Relaxed structures: C2/c Y2GeO5(20-1) on R-3 Y6WO12(10-11)

2 cells of Y2GeO5(20-1) on 3 of Y6WO12(10-11), with [112] along [1-210]; the film is strained by +0.8% and −1.5% in the plane and +0.4% along its normal. The learned potential PET-MAD placed the film on the substrate, for up to three pairs of terminations. DFT then relaxed up to 6 Å on each side of the interface, with the rest of the substrate held and the rest of the film rigid, and the same atoms of each slab alone.

The interface (20 Ge, 208 O, 9 W and 94 Y atoms), relaxed in r2SCAN+rVV10:
331
Lattice="-7.3853 6.3453 0 -4.4848 -12.6905 0 0 0 50.4" pbc="T T F"
O -5.442 -6.993 6.848
O -6.409 -0.647 6.848
O -7.376 5.698 6.848
O -7.033 -10.084 7.126
O -8 -3.739 7.126
O -1.581 -3.739 7.126
Y -7.227 -6.132 7.226
Y -8.194 0.213 7.226
Y -1.775 0.213 7.226
O -8.271 -7.865 8.248
O -9.238 -1.52 8.248
O -2.819 -1.52 8.248
O -9.623 -5.308 8.259
O -3.204 -5.308 8.259
W -9.324 -3.506 8.322
W -2.905 -3.506 8.322
O -4.171 1.038 8.259
W -3.872 2.84 8.322
O -3.794 -9.527 8.459
O -4.761 -3.182 8.459
O -5.728 3.163 8.459
Y -10.736 -7.202 8.67
Y -4.318 -7.202 8.67
Y -5.285 -0.857 8.67
O -6.329 -5.904 9.11
O -7.295 0.441 9.11
O -0.877 0.441 9.11
O -7.6 -9.816 9.994
O -8.566 -3.471 9.994
O -2.148 -3.471 9.994
Y -5.254 -10.314 10.097
Y -6.221 -3.969 10.097
Y -7.188 2.377 10.097
O -5.361 -8.165 10.548
Y -7.406 -7.314 10.497
O -6.327 -1.82 10.548
Y -8.373 -0.969 10.497
Y -1.955 -0.969 10.497
O -7.294 4.525 10.548
O -9.506 -6.68 10.764
O -3.088 -6.68 10.764
O -4.054 -0.335 10.764
O -7.201 -5.358 11.64
O -8.168 0.988 11.64
O -1.749 0.988 11.64
O -3.902 -10.18 11.793
O -4.869 -3.835 11.793
O -5.836 2.51 11.793
Y -9.317 -4.767 11.907
Y -2.898 -4.767 11.907
Y -3.865 1.578 11.907
Y -3.906 -8.04 12.37
Y -4.873 -1.695 12.37
Y -5.84 4.65 12.37
O -7.948 -8.461 12.482
O -8.914 -2.116 12.482
O -2.496 -2.116 12.482
O -10.596 -6.055 13.225
O -4.177 -6.055 13.225
O -5.144 0.291 13.225
Y -5.134 -11.226 13.435
Y -6.101 -4.881 13.435
Y -7.068 1.464 13.435
O -5.527 -8.881 13.869
O -6.494 -2.536 13.869
O -7.461 3.809 13.869
O -8.57 -4.163 14.129
O -2.151 -4.163 14.129
O -3.118 2.182 14.129
W -7.385 -8.596 14.329
W -8.352 -2.251 14.329
W -1.934 -2.251 14.329
O -7.168 -6.683 14.528
O -8.135 -0.338 14.528
O -1.716 -0.338 14.528
O -9.243 -8.31 14.789
O -10.21 -1.965 14.789
O -3.792 -1.965 14.789
Y -9.636 -5.966 15.223
Y -3.218 -5.966 15.223
Y -4.185 0.38 15.223
O -4.175 -11.137 15.432
O -5.142 -4.792 15.432
O -6.109 1.553 15.432
O -6.823 -8.73 16.176
O -7.79 -2.385 16.176
O -1.371 -2.385 16.176
Y -4.446 -9.151 16.288
Y -5.413 -2.806 16.288
Y -6.38 3.539 16.288
Y -6.393 -6.167 16.759
Y -7.36 0.178 16.759
Y -0.942 0.178 16.759
O -10.808 -7.015 16.88
O -4.389 -7.015 16.88
O -5.356 -0.67 16.88
O -8.497 -5.518 17.026
O -2.079 -5.518 17.026
O -3.045 0.828 17.026
O -5.307 -10.549 17.877
O -6.274 -4.203 17.877
O -7.24 2.142 17.877
O -10.381 -2.706 18.023
O -3.963 -2.706 18.023
O -4.929 3.639 18.023
Y -7.41 -9.899 18.144
Y -8.377 -3.554 18.144
Y -1.959 -3.554 18.144
Y -9.358 -6.915 18.615
Y -2.939 -6.915 18.615
Y -3.906 -0.57 18.615
O -6.981 -7.336 18.727
O -7.947 -0.991 18.727
O -1.529 -0.991 18.727
O -9.629 -4.929 19.47
O -3.211 -4.929 19.47
O -4.177 1.416 19.47
Y -4.167 -10.113 19.684
Y -5.141 -3.717 19.704
Y -6.099 2.552 19.698
O -5.578 -1.382 20.039
O -4.569 -7.769 20.062
O -6.509 4.864 20.12
O -6.608 -9.399 20.351
O -1.256 -3.034 20.368
O -7.603 -3.03 20.467
W -6.402 -7.435 20.567
W -7.386 -1.086 20.556
W -0.998 -1.139 20.598
O -5.241 -11.911 20.774
O -6.2 -5.549 20.807
O -7.248 0.802 20.781
O -8.268 -7.202 20.956
O -9.257 -0.861 20.996
O -2.874 -0.784 21.064
Y -3.063 1.541 21.345
Y -2.247 -4.849 21.445
Y -8.69 -4.91 21.486
O -10.594 -3.753 21.695
O -4.249 -3.622 21.757
O -5.091 2.438 21.761
O -5.797 -7.618 22.382
O -7.819 5.06 22.381
Y -3.475 -8.096 22.504
O -6.77 -1.175 22.451
Y -5.413 4.554 22.486
Y -4.439 -1.694 22.816
O -3.464 -5.936 22.992
Y -4.418 -11.484 23.115
O -9.849 -6.002 23.096
Y -5.381 -5.027 23.054
Y -6.407 1.433 23.249
O -2.138 1.799 23.28
O -8.585 1.974 23.306
O -7.575 -4.572 23.427
O -8.23 -8.038 23.781
Y -7.493 -2.475 24.101
O -9.353 -1.543 24.056
O -2.807 -1.412 24.051
O -6.309 3.37 24.084
O -4.237 -9.466 24.17
Y -6.387 -8.846 24.29
O -5.409 -3.172 24.3
O -4.885 0.22 24.256
Y -0.962 -2.368 24.398
Y -9.441 0.488 24.714
Y -8.389 -6.191 24.822
O -0.533 -0.137 24.977
Y -2.683 0.564 24.984
O -6.217 -6.994 25.511
O -7.505 1.098 25.746
O -3.608 -4.604 25.79
O -6.098 -10.253 26.077
O -9.652 -7.47 26.084
O -7.086 -1.805 26.197
Y -3.912 -9.286 26.393
Y -5.625 -0.017 26.377
O -10.322 -4.99 26.545
O -2.968 -7.183 26.636
Y -5.682 -3.552 26.63
O -4.532 2.113 26.712
O -7.568 -5.02 26.819
O -1.412 -2.282 26.791
O -4.423 -1.9 27.005
Ge -4.874 3.797 27.01
Y -7.143 5.938 26.971
Ge -3.475 -5.609 27.203
O -2.804 0.076 27.22
Y -6.345 -6.971 27.742
Ge -9.023 -4.648 27.746
Ge -2.839 -1.635 27.661
Y -7.624 2.288 27.758
O -9.496 -2.995 27.886
O -6.293 4.019 28.032
Y -6.86 -10.555 28.063
O -7.994 -8.471 28.062
O -4.922 -5.268 28.079
Y -8.282 -1.212 28.064
O -5.163 -8.862 28.202
O -2.076 -5.249 28.178
O -6.588 0.354 28.31
O -6.776 -2.808 28.81
O -0.712 0.555 28.816
O -9.05 -5.583 29.212
O -2.822 -2.24 29.293
O -6.375 -7.041 29.972
O -7.77 2.387 29.976
Y -8.611 -7.685 30.189
Y -2.661 -4.465 30.214
O -7.016 -9.8 30.308
O -8.442 -0.398 30.281
Y -4.973 -8.837 30.44
Ge -4.771 -12.432 30.483
Ge -6.235 -2.923 30.452
Y -6.428 0.613 30.496
O -4.124 0.618 30.589
O -10.124 -2.579 30.713
O -10.79 -7.155 30.763
O -4.816 -3.915 30.788
O -3.624 -6.32 31.11
O -4.346 -10.933 31.228
O -5.796 -1.415 31.228
O -5.078 3.192 31.154
Y -9.44 -4.6 31.387
Y -3.505 -1.427 31.387
Ge -9.643 -1.046 31.377
Ge -3.708 2.127 31.377
O -7.355 -3.702 31.587
O -1.42 -0.529 31.587
Y -5.856 -5.834 31.712
Y -7.306 3.684 31.712
O -8.147 -6.458 31.924
O -2.212 -3.285 31.924
O -5.352 -7.957 32.498
O -6.803 1.56 32.498
O -9.075 -1.297 32.994
O -3.14 1.875 32.994
O -9.278 -4.416 33.574
O -3.343 -1.243 33.574
Y -7.514 -2.851 33.787
Y -1.579 0.321 33.787
O -6.488 -5.262 33.911
O -7.938 4.255 33.911
Ge -5.456 -8.57 34.113
Y -8.38 -6.479 34.112
Y -2.445 -3.307 34.112
Ge -6.906 0.948 34.113
O -5.235 -10.292 34.333
O -3.717 -5.196 34.274
O -6.686 -0.774 34.333
O -5.167 4.322 34.274
O -11.382 -6.183 34.807
O -5.447 -3.01 34.807
O -6.967 -8.109 34.86
O -8.418 1.409 34.86
Ge -5.224 -4.733 35.026
Y -9.684 -0.476 35.028
Y -3.749 2.696 35.028
Ge -6.674 4.785 35.026
O -4.196 -8.042 35.232
O -5.646 1.476 35.232
Y -10.551 -4.104 35.353
Y -4.616 -0.931 35.353
O -8.787 -2.539 35.566
O -2.852 0.634 35.566
O -8.993 -5.659 36.147
O -3.058 -2.487 36.147
O -5.322 -5.344 36.642
O -6.772 4.174 36.642
O -2.532 -6.845 37.218
O -3.982 2.673 37.218
Y -4.821 -7.469 37.429
Y -6.271 2.048 37.429
O -10.701 -3.252 37.557
O -4.766 -0.079 37.557
Ge -8.417 -5.909 37.762
Ge -2.482 -2.737 37.762
Y -8.619 -2.354 37.752
Y -2.684 0.819 37.752
O -4.874 -11.886 37.909
O -6.324 -2.368 37.909
O -7.075 -7.018 37.979
O -8.525 2.499 37.979
O -5.865 -9.365 38.259
O -7.315 0.153 38.259
O -7.936 -4.384 38.431
O -2.001 -1.212 38.431
Ge -4.478 -10.364 38.644
Y -5.686 -4.38 38.606
Ge -5.928 -0.846 38.644
Y -7.136 5.138 38.606
O -9.543 -6.65 38.935
O -3.608 -3.477 38.935
Y -7.966 -8.817 39.071
Y -2.031 -5.644 39.071
O -4.381 -6.247 39.236
O -5.832 3.271 39.236
O -9.177 -1.483 39.784
O -3.242 1.689 39.784
O -4.099 -10.619 40.307
O -5.55 -1.102 40.307
O -5.681 -4.287 40.816
O -7.131 5.231 40.816
O -6.405 -8.214 40.88
O -7.855 1.304 40.88
Y -9.989 -5.898 41.21
Y -4.053 -2.726 41.21
Y -4.894 -6.404 41.286
Ge -9.432 -2.252 41.323
Ge -3.497 0.92 41.323
Y -6.344 3.114 41.286
O -8.977 -3.964 41.36
O -3.042 -0.792 41.36
O -9.055 -8.04 41.795
O -3.12 -4.867 41.795
O -3.613 -8.155 41.958
O -5.063 1.363 41.958
Y -5.079 -9.893 42.283
Y -6.529 -0.375 42.283
Ge -7.385 -7.822 42.354
Y -7.013 -3.814 42.431
O -8.132 -1.834 42.409
Y -1.078 -0.642 42.431
O -2.197 1.338 42.409
Ge -8.835 1.695 42.354
O -7.069 -6.064 42.466
O -1.134 -2.891 42.466
O -11.402 -5.476 42.799
O -5.467 -2.303 42.799
O -6.479 -8.674 43.532
O -7.929 0.844 43.532

The strained slab of C2/c Y2GeO5(20-1) alone (20 Ge, 100 O and 40 Y atoms), relaxed in r2SCAN+rVV10:
160
Lattice="-7.3853 6.3453 0 -4.4848 -12.6905 0 0 0 32" pbc="T T F"
O -10.146 -7.8 7.054
O -4.21 -4.627 7.053
O -5.224 -10.986 7.774
O -6.673 -1.468 7.774
Y -3.668 -9.486 8.133
O -3.628 -7.238 8.107
Y -5.117 0.032 8.133
O -5.074 2.28 8.108
Ge -3.309 -5.483 8.231
O -9.952 -5.124 8.179
O -4.016 -1.951 8.178
Ge -4.759 4.036 8.232
Y -11.558 -6.573 8.281
Y -5.622 -3.4 8.281
O -7.071 -5.149 8.606
O -1.136 -1.977 8.606
O -7.573 -8.438 8.794
O -9.022 1.077 8.791
Ge -8.637 -4.703 9.246
O -9.074 -2.985 9.184
Ge -2.702 -1.531 9.246
O -3.139 0.187 9.185
Y -5.791 -6.901 9.287
Y -7.241 2.617 9.287
Y -6.623 -10.566 9.374
Y -8.072 -1.048 9.374
O -4.283 -5.097 9.704
O -5.734 4.421 9.704
O -4.992 -9.017 9.76
O -6.441 0.501 9.76
O -6.576 -2.68 10.265
O -0.641 0.493 10.265
O -8.88 -5.471 10.785
O -2.946 -2.299 10.786
O -6.302 -7.054 11.331
O -7.752 2.464 11.331
Y -8.646 -7.662 11.51
Y -2.711 -4.49 11.51
O -7.074 -9.804 11.638
O -8.524 -0.286 11.638
Ge -4.746 -12.453 11.929
Ge -6.196 -2.935 11.929
Y -4.983 -8.912 11.97
Y -6.433 0.606 11.97
O -10.117 -2.57 12.126
O -4.182 0.602 12.126
O -10.746 -7.114 12.308
O -4.811 -3.942 12.308
O -3.624 -6.304 12.585
O -5.074 3.214 12.584
O -4.349 -10.929 12.655
O -5.799 -1.411 12.655
Y -9.443 -4.596 12.814
Y -3.508 -1.424 12.814
Ge -9.646 -1.042 12.804
Ge -3.711 2.13 12.804
O -7.358 -3.698 13.014
O -1.423 -0.525 13.014
Y -5.859 -5.83 13.139
Y -7.309 3.688 13.139
O -8.15 -6.454 13.351
O -2.215 -3.282 13.351
O -5.355 -7.954 13.925
O -6.806 1.564 13.925
O -9.078 -1.293 14.421
O -3.143 1.879 14.421
O -9.281 -4.412 15.001
O -3.346 -1.239 15.001
Y -7.517 -2.848 15.214
Y -1.581 0.325 15.214
O -6.491 -5.259 15.338
O -7.941 4.259 15.338
Ge -5.459 -8.566 15.54
Y -8.383 -6.475 15.54
Y -2.448 -3.303 15.54
Ge -6.909 0.952 15.54
O -3.72 -5.192 15.701
O -5.17 4.326 15.701
O -5.238 -10.288 15.76
O -6.689 -0.771 15.76
O -11.385 -6.179 16.234
O -5.45 -3.006 16.234
O -6.97 -8.105 16.287
O -8.421 1.412 16.287
Ge -5.227 -4.729 16.453
Y -9.687 -0.473 16.456
Y -3.752 2.7 16.456
Ge -6.677 4.789 16.453
O -4.199 -8.038 16.659
O -5.649 1.48 16.659
Y -10.554 -4.1 16.78
Y -4.619 -0.927 16.78
O -8.79 -2.535 16.993
O -2.855 0.638 16.993
O -8.996 -5.656 17.574
O -3.061 -2.483 17.574
O -5.325 -5.34 18.07
O -6.775 4.178 18.07
O -2.535 -6.842 18.645
O -3.985 2.676 18.645
Y -4.824 -7.466 18.856
Y -6.274 2.052 18.856
O -10.704 -3.248 18.984
O -4.769 -0.076 18.984
Ge -8.42 -5.906 19.189
Ge -2.485 -2.733 19.189
Y -8.622 -2.35 19.179
Y -2.687 0.823 19.179
O -4.877 -11.882 19.337
O -6.327 -2.364 19.337
O -7.078 -7.015 19.406
O -8.528 2.503 19.406
O -5.868 -9.361 19.686
O -7.318 0.157 19.686
O -7.939 -4.381 19.858
O -2.004 -1.208 19.858
Y -5.689 -4.376 20.033
Y -7.139 5.141 20.033
Ge -4.481 -10.36 20.071
Ge -5.931 -0.842 20.071
O -9.546 -6.646 20.362
O -3.611 -3.474 20.362
Y -7.969 -8.813 20.498
Y -2.034 -5.641 20.498
O -4.384 -6.243 20.663
O -5.835 3.275 20.663
O -9.18 -1.479 21.211
O -3.245 1.693 21.211
O -4.103 -10.616 21.734
O -5.553 -1.098 21.734
O -5.684 -4.283 22.243
O -7.134 5.235 22.243
O -6.408 -8.21 22.307
O -7.858 1.307 22.307
Y -9.992 -5.895 22.637
Y -4.056 -2.722 22.637
Y -4.897 -6.4 22.713
Ge -9.435 -2.249 22.75
Ge -3.5 0.924 22.75
Y -6.347 3.117 22.713
O -8.98 -3.961 22.787
O -3.045 -0.788 22.787
O -9.058 -8.036 23.222
O -3.123 -4.864 23.222
O -3.616 -8.151 23.386
O -5.066 1.367 23.386
Y -5.082 -9.889 23.71
Y -6.532 -0.371 23.71
Ge -7.388 -7.819 23.781
O -8.135 -1.831 23.837
O -2.2 1.342 23.837
Ge -8.838 1.699 23.781
O -7.072 -6.06 23.894
Y -7.016 -3.811 23.858
O -1.137 -2.888 23.894
Y -1.081 -0.638 23.858
O -11.405 -5.472 24.226
O -5.47 -2.299 24.226
O -6.482 -8.671 24.959
O -7.932 0.847 24.959

The interface (20 Ge, 208 O, 9 W and 94 Y atoms), relaxed in r2SCAN+rVV10:
331
Lattice="-7.3853 6.3453 0 -4.4848 -12.6905 0 0 0 50.4" pbc="T T F"
O -7.588 -9.734 6.976
O -8.555 -3.389 6.976
O -2.137 -3.389 6.976
Y -5.49 -10.156 7.101
Y -6.457 -3.81 7.101
Y -7.423 2.535 7.101
O -5.444 -8.109 7.553
Y -7.54 -7.571 7.601
O -6.411 -1.764 7.553
Y -8.506 -1.226 7.601
Y -2.088 -1.226 7.601
O -7.378 4.581 7.553
O -9.466 -6.644 7.687
O -3.048 -6.644 7.687
O -4.015 -0.299 7.687
O -7.127 -5.4 8.429
O -8.094 0.945 8.429
O -1.675 0.945 8.429
O -3.967 -10.138 8.676
Y -9.337 -4.721 8.682
Y -2.918 -4.721 8.682
O -4.934 -3.792 8.676
Y -3.885 1.624 8.682
O -5.901 2.553 8.676
Y -4.011 -7.957 9.208
Y -4.978 -1.612 9.208
Y -5.945 4.734 9.208
O -8.058 -8.422 9.496
O -9.025 -2.077 9.496
O -2.607 -2.077 9.496
O -10.603 -6.022 10.165
O -4.185 -6.022 10.165
O -5.151 0.323 10.165
Y -5.131 -11.237 10.369
Y -6.097 -4.892 10.369
Y -7.064 1.453 10.369
O -5.552 -8.879 10.794
O -6.519 -2.533 10.794
O -7.486 3.812 10.794
O -8.547 -4.165 11.036
O -2.129 -4.165 11.036
O -3.096 2.181 11.036
W -7.407 -8.619 11.307
W -8.373 -2.273 11.307
W -1.955 -2.273 11.307
O -7.162 -6.684 11.474
O -8.129 -0.339 11.474
O -1.711 -0.339 11.474
O -9.22 -8.316 11.829
O -10.187 -1.971 11.829
O -3.768 -1.971 11.829
Y -9.636 -5.966 12.169
Y -3.218 -5.966 12.169
Y -4.185 0.38 12.169
O -4.175 -11.137 12.378
O -5.142 -4.792 12.378
O -6.109 1.553 12.378
O -6.823 -8.73 13.121
O -7.79 -2.385 13.121
O -1.371 -2.385 13.121
Y -4.446 -9.151 13.233
Y -5.413 -2.806 13.233
Y -6.38 3.539 13.233
Y -6.393 -6.167 13.704
Y -7.36 0.178 13.704
Y -0.942 0.178 13.704
O -10.808 -7.015 13.826
O -4.389 -7.015 13.826
O -5.356 -0.67 13.826
O -8.497 -5.518 13.971
O -2.079 -5.518 13.971
O -3.045 0.828 13.971
O -5.307 -10.549 14.823
O -6.274 -4.203 14.823
O -7.24 2.142 14.823
O -10.381 -2.706 14.968
O -3.963 -2.706 14.968
O -4.929 3.639 14.968
Y -7.41 -9.899 15.089
Y -8.377 -3.554 15.089
Y -1.959 -3.554 15.089
Y -9.358 -6.915 15.56
Y -2.939 -6.915 15.56
Y -3.906 -0.57 15.56
O -6.981 -7.336 15.672
O -7.947 -0.991 15.672
O -1.529 -0.991 15.672
O -9.629 -4.929 16.416
O -3.211 -4.929 16.416
O -4.177 1.416 16.416
Y -4.167 -10.101 16.625
Y -5.134 -3.755 16.625
Y -6.101 2.59 16.625
O -4.561 -7.756 17.059
O -5.527 -1.411 17.059
O -6.494 4.934 17.059
O -6.636 -9.383 17.32
O -7.603 -3.038 17.32
O -1.184 -3.038 17.32
W -6.419 -7.471 17.519
W -7.385 -1.125 17.519
W -0.967 -1.125 17.519
O -5.234 -11.903 17.719
O -6.201 -5.558 17.719
O -7.168 0.787 17.719
O -8.276 -7.185 17.979
O -9.243 -0.84 17.979
O -2.825 -0.84 17.979
Y -8.67 -4.84 18.413
Y -2.251 -4.84 18.413
Y -3.218 1.505 18.413
O -10.593 -3.667 18.623
O -4.175 -3.667 18.623
O -5.142 2.679 18.623
O -5.856 -7.605 19.366
O -6.823 -1.26 19.366
O -7.79 5.086 19.366
Y -9.898 -8.026 19.478
Y -3.479 -8.026 19.478
Y -4.446 -1.681 19.478
Y -4.478 -11.378 19.929
Y -5.434 -4.971 19.922
Y -6.383 1.339 19.942
O -9.86 -5.88 20.034
O -4.403 0.453 20.01
O -3.458 -5.883 20.101
O -6.569 -10.728 20.209
O -7.57 -4.362 20.249
O -8.503 1.951 20.221
O -4.306 -9.406 21.101
O -5.298 -3.059 21.109
O -6.228 3.263 21.144
O -8.475 -7.887 21.247
O -3.006 -1.593 21.226
Y -6.485 -8.803 21.292
Y -0.974 -2.407 21.35
O -9.445 -1.566 21.317
Y -7.403 -2.412 21.356
O -6.132 -6.329 21.731
O -0.521 -0.022 21.723
Y -8.568 -5.765 21.793
O -6.994 0.13 21.819
Y -9.358 0.601 21.828
Y -2.984 0.553 21.777
O -2.165 -3.772 22.709
O -3.257 2.579 22.674
O -8.614 -3.783 22.802
Y -10.572 -2.679 22.964
Y -4.117 -2.566 23.028
Y -5.13 3.789 23.027
O -4.697 -0.223 23.12
O -10.052 -6.632 23.313
O -5.687 -8.278 23.448
W -5.618 -6.348 23.461
O -4.308 -10.831 23.616
O -5.296 -4.548 23.559
O -6.628 -1.875 23.591
W -6.478 0.031 23.628
W -0.113 -0.001 23.592
O -7.546 4.396 23.583
O -3.729 -6.74 23.683
O -1.941 0.281 23.784
O -8.307 0.323 23.957
O -6.175 1.887 24.112
O -7.237 -6.15 24.283
Y -6.563 -10.154 24.527
Y -7.403 -3.764 24.659
Y -8.588 2.602 24.681
O -3.151 -2.856 24.949
O -8.427 -8.879 25.171
O -9.22 -2.556 25.422
O -4.524 -12.605 25.549
O -6.034 -0.099 25.747
Y -3.072 -7.04 25.898
O -5.755 -3.068 25.96
O -2.999 1.388 26.096
O -4.975 -9.671 26.267
O -1.994 -5.242 26.275
Y -5.103 2.174 26.251
Y -8.8 -7.013 26.436
O -4.704 -5.591 26.495
Ge -4.363 -11.271 26.666
O -7.6 -4.918 26.713
Ge -5.864 -1.541 26.732
O -6.01 4.319 26.702
Y -3.593 -3.645 26.855
O -1.573 -2.176 26.924
O -6.563 -7.399 27.039
O -10.129 -5.111 27.236
Ge -6.176 -5.727 27.438
Y -2.712 -0.233 27.514
O -7.058 2.143 27.503
Y -8.966 -3.251 27.564
O -4.423 -1.599 27.725
Ge -7.398 3.883 27.668
O -7.188 -1.646 27.897
O -5.455 -11.559 28.033
Y -6.758 -9.446 27.962
O -9.971 -1.258 28.029
Y -8.291 0.472 28.113
O -4.082 2.04 28.238
O -8.371 -7.69 28.686
O -2.45 -4.397 28.776
O -5.995 -4.947 29.02
O -7.464 4.636 29.239
O -8.787 -3.316 29.772
O -2.821 -0.172 29.78
Y -6.533 -2.72 29.995
Y -0.549 0.439 30.093
O -6.616 -10.114 30.163
O -8.147 -0.56 30.223
Ge -8.89 -7.47 30.311
Y -10.162 -1.521 30.3
Y -4.222 1.645 30.315
Ge -2.99 -4.269 30.397
O -5.058 -7.828 30.457
O -6.525 1.68 30.46
O -10.232 -6.362 30.623
O -4.384 -3.241 30.666
O -4.072 -10.365 30.987
O -5.571 -0.904 30.98
O -3.384 -5.798 31.098
O -4.834 3.72 31.098
Ge -5.472 -9.34 31.247
Ge -6.922 0.178 31.247
Y -5.675 -5.786 31.257
Y -7.125 3.732 31.257
O -7.759 -6.684 31.456
O -1.824 -3.511 31.456
Y -9.258 -4.552 31.582
Y -3.323 -1.379 31.582
O -6.968 -3.928 31.794
O -1.033 -0.755 31.794
O -9.762 -2.428 32.368
O -3.827 0.745 32.368
O -6.04 -9.088 32.864
O -7.49 0.429 32.864
O -5.836 -5.97 33.444
O -7.287 3.548 33.444
Y -7.601 -7.534 33.657
Y -1.666 -4.361 33.657
O -8.627 -5.123 33.781
O -2.692 -1.95 33.781
Y -6.734 -3.906 33.982
Ge -9.659 -1.816 33.983
Y -0.799 -0.734 33.982
Ge -3.724 1.357 33.983
O -11.398 -5.19 34.144
O -5.463 -2.017 34.144
O -2.494 -6.439 34.203
O -3.944 3.079 34.203
O -9.668 -7.375 34.676
O -3.733 -4.203 34.676
O -8.148 -2.276 34.73
O -2.212 0.896 34.73
Y -5.43 -9.909 34.898
Ge -9.891 -5.653 34.896
Ge -3.956 -2.48 34.896
Y -6.881 -0.391 34.898
O -3.534 -8.689 35.101
O -4.984 0.829 35.101
Y -4.564 -6.282 35.223
Y -6.014 3.236 35.223
O -6.328 -7.847 35.436
O -7.778 1.671 35.436
O -6.121 -4.726 36.017
O -7.572 4.792 36.017
O -9.793 -5.042 36.512
O -3.858 -1.869 36.512
O -5.197 -9.885 37.088
O -6.648 -0.368 37.088
Y -10.294 -2.916 37.299
Y -4.359 0.257 37.299
O -4.413 -7.134 37.427
O -5.864 2.384 37.427
Y -6.496 -8.032 37.622
Ge -6.698 -4.476 37.632
Ge -0.763 -1.304 37.632
Y -7.946 1.486 37.622
O -8.791 -8.017 37.779
O -2.856 -4.845 37.779
O -8.04 -3.367 37.849
O -2.105 -0.194 37.849
O -9.249 -1.021 38.129
O -3.314 2.152 38.129
O -7.179 -6.001 38.301
O -1.244 -2.829 38.301
Ge -3.252 -6.367 38.514
Y -9.429 -6.005 38.476
Y -3.494 -2.833 38.476
Ge -4.702 3.151 38.514
O -5.571 -3.736 38.804
O -7.021 5.782 38.804
Y -5.699 -11.086 38.941
Y -7.149 -1.569 38.941
O -10.733 -4.139 39.106
O -4.798 -0.966 39.106
O -5.938 -8.902 39.654
O -7.388 0.615 39.654
O -3.63 -6.111 40.176
O -5.08 3.407 40.176
O -9.434 -6.099 40.686
O -3.499 -2.926 40.686
O -8.71 -2.171 40.749
O -2.775 1.001 40.749
Y -5.126 -4.487 41.08
Y -6.576 5.031 41.08
Ge -5.683 -8.133 41.192
O -6.138 -6.421 41.23
Y -10.221 -3.981 41.156
Y -4.286 -0.809 41.156
Ge -7.133 1.385 41.192
O -7.588 3.097 41.23
O -4.609 -11.863 41.665
O -6.059 -2.345 41.665
O -4.116 -8.576 41.828
O -5.567 0.942 41.828
Y -2.651 -6.838 42.153
Ge -7.73 -2.563 42.224
Ge -1.795 0.61 42.224
Y -4.101 2.68 42.153
O -6.983 -8.551 42.279
Y -8.102 -6.571 42.301
O -8.045 -4.322 42.336
Y -2.167 -3.399 42.301
O -2.11 -1.149 42.336
O -8.433 0.967 42.279
O -9.648 -8.083 42.669
O -3.713 -4.91 42.669
O -8.636 -1.711 43.402
O -2.701 1.461 43.402
